Relaxed structures from a DFT study of Sn on Mo's site at the 1/2⟨111⟩ 71° mixed dislocation in Mo (Im-3m)

They can include metastable forms and reference structures, such as a clean host or a free molecule. Learned potentials proposed many of the starting structures, and made any amorphous part.

The defect in the dipole's cell (Mo608Sn), relaxed in PBEsol with the first 411 atoms held:
609
Lattice="37.2058 0 -0.4518 1.2365 31.0146 0.4354 0 0 8.1315" pbc="T T T"
Mo 25.064 1.937 -0.149
Mo 32.927 1.933 -0.083
Mo 28.993 4.07 -0.117
Mo 36.82 4.25 -0.085
Mo 21.181 4.267 -0.144
Mo 25.13 6.333 -0.12
Mo 32.86 6.316 -0.112
Mo 17.371 6.608 -0.111
Mo 28.992 8.49 -0.117
Mo 36.648 8.634 -0.127
Mo 21.357 8.67 -0.1
Mo 13.905 9.036 0.001
Mo 17.725 11.089 -0.047
Mo 14.124 13.567 0.037
Mo 17.855 15.637 0.018
Mo 10.41 11.468 0.111
Mo 10.399 15.875 0.106
Mo 6.924 9.01 0.228
Mo 6.688 13.537 0.182
Mo 22.271 30.952 0.219
Mo 3.434 6.584 0.337
Mo 3.089 11.046 0.273
Mo 30.23 30.675 0.32
Mo 3.693 2.279 0.429
Mo 7.634 4.643 0.438
Mo 38.205 30.953 0.424
Mo 7.77 0.3 0.521
Mo 15.705 0.194 0.643
Mo 11.747 2.535 0.604
Mo 19.779 2.158 0.719
Mo 15.888 4.507 0.737
Mo 11.963 6.821 0.708
Mo 27.685 1.873 0.775
Mo 35.569 2.031 0.842
Mo 31.592 4.093 0.797
Mo 23.794 4.17 0.767
Mo 27.705 6.286 0.785
Mo 35.445 6.386 0.794
Mo 19.969 6.503 0.786
Mo 31.546 8.502 0.784
Mo 23.896 8.584 0.795
Mo 16.336 8.886 0.841
Mo 20.198 10.967 0.831
Mo 16.582 13.432 0.902
Mo 5.072 28.987 0.946
Mo 9.275 9.206 1.041
Mo 12.848 11.391 0.952
Mo 9.16 13.642 1.036
Mo 12.898 15.846 0.98
Mo 16.654 17.957 0.961
Mo 9.136 18.08 1.014
Mo 5.331 20.204 1.024
Mo 12.914 20.298 0.997
Mo 16.745 22.435 0.993
Mo 9.094 22.517 1.004
Mo 5.196 24.632 0.994
Mo 12.935 24.733 1.003
Mo 16.847 26.849 1.021
Mo 9.049 26.926 0.991
Mo 12.955 29.146 1.013
Mo 5.542 11.198 1.137
Mo 5.418 15.718 1.07
Mo 20.862 28.861 1.069
Mo 24.936 30.825 1.146
Mo 6.079 6.699 1.244
Mo 1.978 8.735 1.219
Mo 2.253 4.361 1.279
Mo 32.871 30.719 1.268
Mo 2.436 0.066 1.365
Mo 6.379 2.417 1.367
Mo 36.948 28.74 1.36
Mo 10.411 0.344 1.469
Mo 10.405 4.759 1.465
Mo 18.37 0.067 1.57
Mo 22.428 2.039 1.639
Mo 14.434 2.425 1.569
Mo 30.302 1.872 1.702
Mo 26.396 4.1 1.68
Mo 34.199 4.157 1.712
Mo 18.549 4.379 1.656
Mo 30.28 6.28 1.691
Mo 22.553 6.41 1.687
Mo 14.726 6.717 1.691
Mo 26.442 8.519 1.693
Mo 34.1 8.553 1.686
Mo 18.83 8.77 1.719
Mo 22.694 10.862 1.719
Mo 15.277 11.234 1.798
Mo 19.039 13.299 1.776
Mo 19.135 17.845 1.843
Mo 11.562 9.219 1.891
Mo 11.65 13.653 1.893
Mo 7.902 15.827 1.942
Mo 15.384 15.757 1.855
Mo 11.649 18.09 1.903
Mo 15.437 20.244 1.889
Mo 7.852 20.278 1.916
Mo 19.283 22.349 1.888
Mo 3.993 22.384 1.915
Mo 11.648 22.529 1.905
Mo 7.78 24.703 1.9
Mo 15.511 24.686 1.909
Mo 3.821 26.769 1.873
Mo 19.46 26.752 1.932
Mo 11.648 26.949 1.905
Mo 7.714 29.086 1.871
Mo 15.577 29.082 1.937
Mo 7.973 11.368 1.982
Mo 4.231 13.387 2.03
Mo 4.138 17.908 1.959
Mo 23.527 28.731 1.992
Mo 0.83 6.478 2.149
Mo 4.482 8.855 2.097
Mo 0.609 10.919 2.105
Mo 27.591 30.718 2.084
Mo 1.02 2.149 2.216
Mo 4.919 4.491 2.198
Mo 8.834 6.815 2.218
Mo 35.532 30.827 2.206
Mo 5.109 0.192 2.293
Mo 9.07 2.532 2.331
Mo 13.05 0.301 2.416
Mo 17.114 2.289 2.507
Mo 13.177 4.653 2.495
Mo 25.064 1.937 2.562
Mo 32.927 1.933 2.628
Mo 28.993 4.07 2.593
Mo 36.82 4.25 2.625
Mo 21.181 4.267 2.567
Mo 25.13 6.333 2.59
Mo 32.86 6.316 2.599
Mo 17.371 6.608 2.6
Mo 28.992 8.49 2.594
Mo 36.648 8.634 2.584
Mo 21.357 8.67 2.61
Mo 13.905 9.036 2.712
Mo 17.725 11.089 2.663
Mo 14.124 13.567 2.748
Mo 17.855 15.637 2.729
Mo 2.414 28.87 2.735
Mo 10.41 11.467 2.822
Mo 10.399 15.875 2.816
Mo 6.629 18.014 2.839
Mo 14.158 18.044 2.789
Mo 17.947 20.157 2.78
Mo 10.383 20.311 2.812
Mo 6.541 22.465 2.813
Mo 14.199 22.5 2.805
Mo 18.088 24.609 2.811
Mo 10.36 24.739 2.807
Mo 6.441 26.862 2.786
Mo 14.244 26.919 2.819
Mo 10.339 29.147 2.796
Mo 6.924 9.01 2.939
Mo 6.688 13.537 2.893
Mo 18.212 28.98 2.86
Mo 22.271 30.952 2.93
Mo 3.434 6.584 3.047
Mo 3.089 11.046 2.983
Mo 30.23 30.675 3.031
Mo 3.693 2.279 3.139
Mo 7.634 4.643 3.148
Mo 38.205 30.953 3.135
Mo 7.77 0.3 3.232
Mo 11.747 2.535 3.315
Mo 15.705 0.194 3.353
Mo 19.779 2.158 3.43
Mo 15.888 4.507 3.448
Mo 11.963 6.821 3.419
Mo 27.685 1.873 3.485
Mo 31.592 4.093 3.508
Mo 23.794 4.17 3.477
Mo 27.705 6.286 3.495
Mo 35.445 6.386 3.505
Mo 19.969 6.503 3.497
Mo 31.546 8.502 3.495
Mo 23.896 8.584 3.505
Mo 20.198 10.967 3.542
Mo 35.569 2.031 3.553
Mo 16.336 8.886 3.552
Mo 16.582 13.432 3.612
Mo 12.848 11.391 3.662
Mo 9.16 13.642 3.746
Mo 12.898 15.846 3.691
Mo 16.654 17.957 3.672
Mo 9.136 18.08 3.725
Mo 5.331 20.204 3.735
Mo 12.914 20.298 3.707
Mo 16.745 22.435 3.704
Mo 9.094 22.517 3.714
Mo 5.196 24.632 3.704
Mo 12.935 24.733 3.714
Mo 16.847 26.849 3.732
Mo 9.049 26.926 3.701
Mo 5.072 28.987 3.657
Mo 12.955 29.146 3.724
Mo 9.274 9.205 3.752
Mo 5.542 11.198 3.848
Mo 5.418 15.718 3.78
Mo 20.862 28.861 3.78
Mo 1.978 8.735 3.929
Mo 24.936 30.825 3.857
Mo 2.253 4.361 3.99
Mo 6.079 6.699 3.954
Mo 32.871 30.719 3.978
Mo 2.436 0.066 4.075
Mo 6.379 2.417 4.078
Mo 36.948 28.74 4.071
Mo 10.411 0.344 4.179
Mo 10.405 4.759 4.176
Mo 18.37 0.067 4.28
Mo 22.428 2.039 4.349
Mo 14.434 2.425 4.279
Mo 30.302 1.872 4.413
Mo 26.396 4.1 4.39
Mo 34.199 4.157 4.423
Mo 18.549 4.379 4.367
Mo 30.28 6.28 4.402
Mo 22.553 6.41 4.398
Mo 14.726 6.717 4.402
Mo 26.442 8.519 4.404
Mo 34.1 8.553 4.396
Mo 18.83 8.77 4.429
Mo 22.694 10.862 4.429
Mo 15.277 11.234 4.509
Mo 19.039 13.299 4.487
Mo 11.562 9.219 4.602
Mo 11.65 13.653 4.603
Mo 15.384 15.757 4.565
Mo 19.135 17.845 4.553
Mo 11.649 18.09 4.613
Mo 15.437 20.244 4.6
Mo 7.852 20.278 4.627
Mo 19.283 22.349 4.599
Mo 3.993 22.384 4.626
Mo 11.648 22.529 4.616
Mo 7.78 24.703 4.61
Mo 15.511 24.686 4.619
Mo 3.821 26.769 4.584
Mo 19.46 26.752 4.642
Mo 11.648 26.949 4.616
Mo 7.714 29.086 4.581
Mo 15.577 29.082 4.647
Mo 7.973 11.368 4.693
Mo 4.231 13.387 4.741
Mo 7.902 15.827 4.653
Mo 4.138 17.908 4.669
Mo 23.527 28.731 4.703
Mo 4.482 8.855 4.808
Mo 0.609 10.919 4.816
Mo 27.591 30.718 4.794
Mo 1.02 2.149 4.926
Mo 4.919 4.491 4.909
Mo 0.83 6.478 4.86
Mo 8.834 6.815 4.928
Mo 35.532 30.827 4.917
Mo 5.109 0.192 5.004
Mo 9.07 2.532 5.041
Mo 13.05 0.301 5.126
Mo 17.114 2.289 5.218
Mo 13.177 4.653 5.205
Mo 25.064 1.937 5.272
Mo 32.927 1.933 5.338
Mo 28.993 4.07 5.304
Mo 36.82 4.25 5.336
Mo 21.181 4.267 5.277
Mo 25.13 6.333 5.301
Mo 32.86 6.316 5.309
Mo 17.371 6.608 5.31
Mo 28.992 8.49 5.304
Mo 36.648 8.634 5.294
Mo 21.357 8.67 5.321
Mo 13.905 9.036 5.422
Mo 17.725 11.089 5.374
Mo 17.855 15.637 5.439
Mo 2.414 28.87 5.445
Mo 10.41 11.467 5.532
Mo 14.124 13.567 5.459
Mo 10.399 15.875 5.527
Mo 14.158 18.044 5.5
Mo 17.947 20.157 5.49
Mo 10.383 20.311 5.522
Mo 6.541 22.465 5.524
Mo 14.199 22.5 5.516
Mo 18.088 24.609 5.522
Mo 10.36 24.739 5.518
Mo 6.441 26.862 5.497
Mo 14.244 26.919 5.529
Mo 10.339 29.147 5.507
Mo 6.924 9.01 5.649
Mo 6.688 13.537 5.603
Mo 6.629 18.014 5.55
Mo 18.212 28.98 5.57
Mo 22.271 30.952 5.64
Mo 3.089 11.046 5.694
Mo 30.23 30.675 5.741
Mo 3.693 2.279 5.85
Mo 3.434 6.584 5.758
Mo 38.205 30.953 5.845
Mo 7.77 0.3 5.942
Mo 7.634 4.642 5.859
Mo 11.747 2.535 6.025
Mo 15.705 0.194 6.064
Mo 19.779 2.158 6.14
Mo 11.963 6.821 6.129
Mo 27.685 1.873 6.196
Mo 31.592 4.093 6.218
Mo 23.794 4.17 6.188
Mo 15.888 4.507 6.158
Mo 27.705 6.286 6.206
Mo 35.445 6.386 6.215
Mo 19.969 6.503 6.207
Mo 31.546 8.502 6.205
Mo 23.896 8.584 6.216
Mo 35.569 2.031 6.263
Mo 16.336 8.886 6.262
Mo 20.198 10.967 6.252
Mo 16.582 13.432 6.323
Mo 12.848 11.39 6.373
Mo 12.898 15.846 6.401
Mo 16.654 17.957 6.382
Mo 9.136 18.08 6.435
Mo 5.331 20.204 6.445
Mo 12.914 20.298 6.418
Mo 16.745 22.435 6.415
Mo 9.094 22.517 6.425
Mo 5.196 24.632 6.415
Mo 12.935 24.733 6.424
Mo 16.847 26.849 6.442
Mo 9.049 26.926 6.412
Mo 5.072 28.987 6.367
Mo 12.955 29.146 6.434
Mo 9.274 9.206 6.463
Mo 9.16 13.642 6.457
Mo 5.418 15.718 6.491
Mo 20.862 28.861 6.49
Mo 1.978 8.735 6.64
Mo 5.542 11.198 6.558
Mo 24.936 30.826 6.567
Mo 2.253 4.361 6.7
Mo 6.079 6.699 6.665
Mo 32.871 30.719 6.689
Mo 2.436 0.066 6.786
Mo 6.379 2.417 6.789
Mo 36.948 28.74 6.781
Mo 10.411 0.344 6.89
Mo 10.405 4.758 6.887
Mo 18.37 0.067 6.991
Mo 14.434 2.425 6.99
Mo 30.302 1.872 7.124
Mo 22.428 2.039 7.06
Mo 26.396 4.1 7.101
Mo 34.199 4.157 7.134
Mo 18.549 4.379 7.078
Mo 30.28 6.28 7.113
Mo 22.553 6.41 7.109
Mo 14.726 6.717 7.113
Mo 26.442 8.519 7.115
Mo 34.1 8.553 7.107
Mo 18.83 8.77 7.14
Mo 22.694 10.862 7.14
Mo 15.277 11.234 7.22
Mo 19.039 13.299 7.198
Mo 11.562 9.219 7.313
Mo 11.65 13.653 7.314
Mo 15.384 15.757 7.276
Mo 19.135 17.845 7.264
Mo 11.649 18.09 7.324
Mo 15.437 20.244 7.311
Mo 7.852 20.278 7.338
Mo 19.283 22.349 7.31
Mo 3.993 22.384 7.337
Mo 11.648 22.529 7.327
Mo 7.78 24.703 7.321
Mo 15.511 24.686 7.33
Mo 3.821 26.769 7.295
Mo 11.648 26.949 7.327
Mo 7.714 29.086 7.292
Mo 7.973 11.368 7.404
Mo 7.902 15.827 7.364
Mo 4.138 17.908 7.38
Mo 19.46 26.752 7.353
Mo 23.527 28.731 7.413
Mo 15.577 29.082 7.358
Mo 4.482 8.855 7.519
Mo 0.609 10.919 7.527
Mo 4.231 13.387 7.452
Mo 27.591 30.718 7.504
Mo 1.02 2.149 7.637
Mo 4.919 4.491 7.62
Mo 0.83 6.478 7.571
Mo 8.834 6.815 7.639
Mo 35.532 30.827 7.627
Mo 5.109 0.192 7.715
Mo 13.05 0.301 7.837
Mo 9.07 2.532 7.752
Mo 17.114 2.289 7.929
Mo 13.177 4.653 7.916
Mo 14.158 18.044 8.211
Mo 17.947 20.157 8.201
Mo 10.383 20.311 8.233
Mo 6.541 22.465 8.235
Mo 14.199 22.5 8.227
Mo 18.088 24.609 8.233
Mo 10.36 24.739 8.229
Mo 6.441 26.862 8.208
Mo 14.244 26.919 8.24
Mo 2.414 28.87 8.156
Mo 10.339 29.147 8.218
Mo 6.629 18.014 8.261
Mo 18.212 28.98 8.281
Mo 36.504 13.109 -0.17
Mo 32.789 10.739 -0.128
Mo 25.202 10.772 -0.101
Mo 28.99 12.925 -0.114
Mo 21.506 13.174 -0.054
Mo 32.742 15.184 -0.149
Mo 25.256 15.26 -0.066
Mo 28.964 17.304 -0.079
Mo 21.601 17.719 0.011
Mo 25.357 19.787 -0.006
Mo 21.809 22.249 0.07
Mo 25.911 24.304 0.093
Mo 22.091 26.64 0.132
Mo 2.951 15.58 0.201
Mo 26.205 28.597 0.218
Mo 30.236 26.262 0.324
Mo 34.262 28.603 0.422
Mo 34.565 24.324 0.547
Mo 35.224 15.298 0.72
Mo 31.48 17.387 0.748
Mo 35.126 19.822 0.664
Mo 31.364 21.794 0.737
Mo 27.726 10.718 0.792
Mo 35.31 10.814 0.764
Mo 31.505 12.935 0.775
Mo 23.985 13.06 0.827
Mo 27.737 15.161 0.811
Mo 27.809 19.632 0.822
Mo 20.319 15.508 0.894
Mo 24.058 17.586 0.887
Mo 24.301 22.134 0.947
Mo 20.442 20.052 0.957
Mo 1.462 22.285 1.023
Mo 20.67 24.517 1.002
Mo 24.75 26.515 1.05
Mo 1.185 26.658 0.961
Mo 1.669 17.774 1.083
Mo 28.649 24.222 1.086
Mo 1.772 13.242 1.158
Mo 28.893 28.486 1.184
Mo 33.01 26.38 1.353
Mo 37.565 19.973 1.523
Mo 37.21 24.436 1.454
Mo 37.692 15.437 1.59
Mo 33.96 17.475 1.615
Mo 33.719 22.02 1.565
Mo 30.257 10.706 1.688
Mo 26.478 12.967 1.714
Mo 34.013 13.002 1.659
Mo 30.242 15.133 1.688
Mo 30.233 19.546 1.729
Mo 22.785 15.38 1.77
Mo 26.512 17.45 1.753
Mo 22.913 19.93 1.833
Mo 26.729 21.99 1.793
Mo 23.267 24.412 1.898
Mo 27.457 26.378 2.007
Mo 31.57 28.488 2.168
Mo 31.822 24.196 2.278
Mo 35.728 26.531 2.301
Mo 36.162 22.164 2.403
Mo 36.507 13.108 2.538
Mo 36.413 17.632 2.47
Mo 32.685 19.655 2.527
Mo 32.788 10.736 2.581
Mo 25.204 10.775 2.609
Mo 28.989 12.926 2.594
Mo 32.736 15.196 2.552
Mo 25.257 15.259 2.641
Mo 28.985 17.352 2.611
Mo 29.081 21.817 2.613
Mo 21.505 13.174 2.656
Mo 21.598 17.717 2.719
Mo 25.37 19.786 2.692
Mo 2.826 20.099 2.846
Mo 21.806 22.251 2.778
Mo 25.912 24.308 2.803
Mo 2.606 24.541 2.802
Mo 22.091 26.64 2.842
Mo 2.951 15.58 2.911
Mo 26.206 28.595 2.929
Mo 30.236 26.257 3.033
Mo 34.263 28.603 3.133
Mo 34.565 24.327 3.261
Mo 35.222 15.297 3.432
Mo 35.093 19.821 3.372
Mo 27.727 10.715 3.504
Mo 35.309 10.815 3.476
Mo 31.507 12.936 3.487
Mo 23.983 13.06 3.54
Mo 27.745 15.177 3.523
Mo 31.487 17.362 3.459
Mo 27.777 19.633 3.538
Mo 31.366 21.829 3.454
Mo 20.32 15.509 3.605
Mo 24.057 17.588 3.597
Mo 20.443 20.051 3.668
Mo 24.303 22.133 3.658
Mo 1.462 22.286 3.736
Mo 20.671 24.516 3.713
Mo 1.184 26.658 3.672
Mo 1.669 17.773 3.796
Mo 28.66 24.19 3.794
Mo 24.748 26.515 3.762
Mo 1.771 13.242 3.87
Mo 28.895 28.485 3.895
Mo 33.015 26.389 4.059
Mo 37.555 19.973 4.23
Mo 37.21 24.436 4.164
Mo 37.692 15.436 4.299
Mo 33.958 17.48 4.315
Mo 30.229 19.546 4.338
Mo 33.725 22.016 4.267
Mo 30.258 10.706 4.397
Mo 26.481 12.973 4.421
Mo 34.015 12.996 4.366
Mo 30.24 15.133 4.388
Mo 22.785 15.381 4.479
Mo 26.51 17.444 4.454
Mo 22.903 19.93 4.54
Mo 26.736 21.995 4.495
Mo 23.267 24.412 4.609
Mo 27.462 26.37 4.713
Mo 31.572 28.489 4.879
Mo 31.833 24.227 4.985
Mo 35.726 26.53 5.013
Mo 36.163 22.165 5.114
Mo 36.412 17.63 5.18
Mo 32.653 19.653 5.244
Mo 32.789 10.738 5.294
Mo 25.204 10.775 5.32
Mo 28.99 12.925 5.306
Mo 36.504 13.108 5.251
Mo 32.744 15.18 5.264
Mo 28.992 17.376 5.322
Mo 29.084 21.78 5.329
Mo 21.504 13.173 5.367
Mo 25.255 15.26 5.354
Mo 21.598 17.718 5.433
Mo 25.337 19.787 5.4
Mo 21.806 22.25 5.49
Mo 25.911 24.306 5.517
Mo 2.607 24.542 5.513
Mo 2.951 15.58 5.622
Mo 2.827 20.099 5.557
Mo 22.09 26.641 5.553
Mo 26.207 28.596 5.641
Mo 30.235 26.262 5.743
Mo 34.264 28.604 5.844
Mo 34.566 24.322 5.97
Mo 35.223 15.299 6.14
Mo 35.105 19.822 6.07
Mo 31.389 21.881 6.142
Mo 27.726 10.719 6.213
Mo 35.311 10.811 6.186
Mo 31.506 12.935 6.195
Mo 23.985 13.061 6.248
Mo 27.739 15.164 6.225
Mo 31.508 17.315 6.15
Mo 27.71 19.627 6.224
Mo 20.32 15.509 6.315
Mo 24.056 17.586 6.306
Mo 20.438 20.052 6.379
Mo 24.301 22.132 6.366
Mo 1.459 22.284 6.444
Mo 20.671 24.516 6.423
Mo 1.184 26.657 6.383
Mo 1.666 17.775 6.504
Mo 28.677 24.202 6.484
Mo 24.75 26.514 6.471
Mo 1.771 13.242 6.579
Mo 28.894 28.484 6.605
Mo 33.009 26.38 6.775
Mo 37.555 19.972 6.939
Mo 37.211 24.436 6.874
Mo 37.693 15.435 7.01
Mo 33.968 17.473 7.03
Mo 33.731 22.013 6.984
Mo 30.257 10.705 7.108
Mo 26.482 12.974 7.132
Mo 34.012 13.004 7.08
Mo 30.241 15.127 7.104
Sn 30.231 19.555 7.099
Mo 22.784 15.38 7.191
Mo 26.503 17.443 7.171
Mo 26.723 21.988 7.207
Mo 22.913 19.929 7.255
Mo 23.266 24.412 7.32
Mo 27.463 26.37 7.422
Mo 31.572 28.488 7.59
Mo 31.807 24.209 7.719
Mo 35.725 26.53 7.724
Mo 36.164 22.163 7.826
Mo 36.414 17.631 7.893
Mo 32.751 19.651 7.972
Mo 29.058 21.868 8.056
Mo 2.606 24.541 8.224
Mo 2.832 20.099 8.267
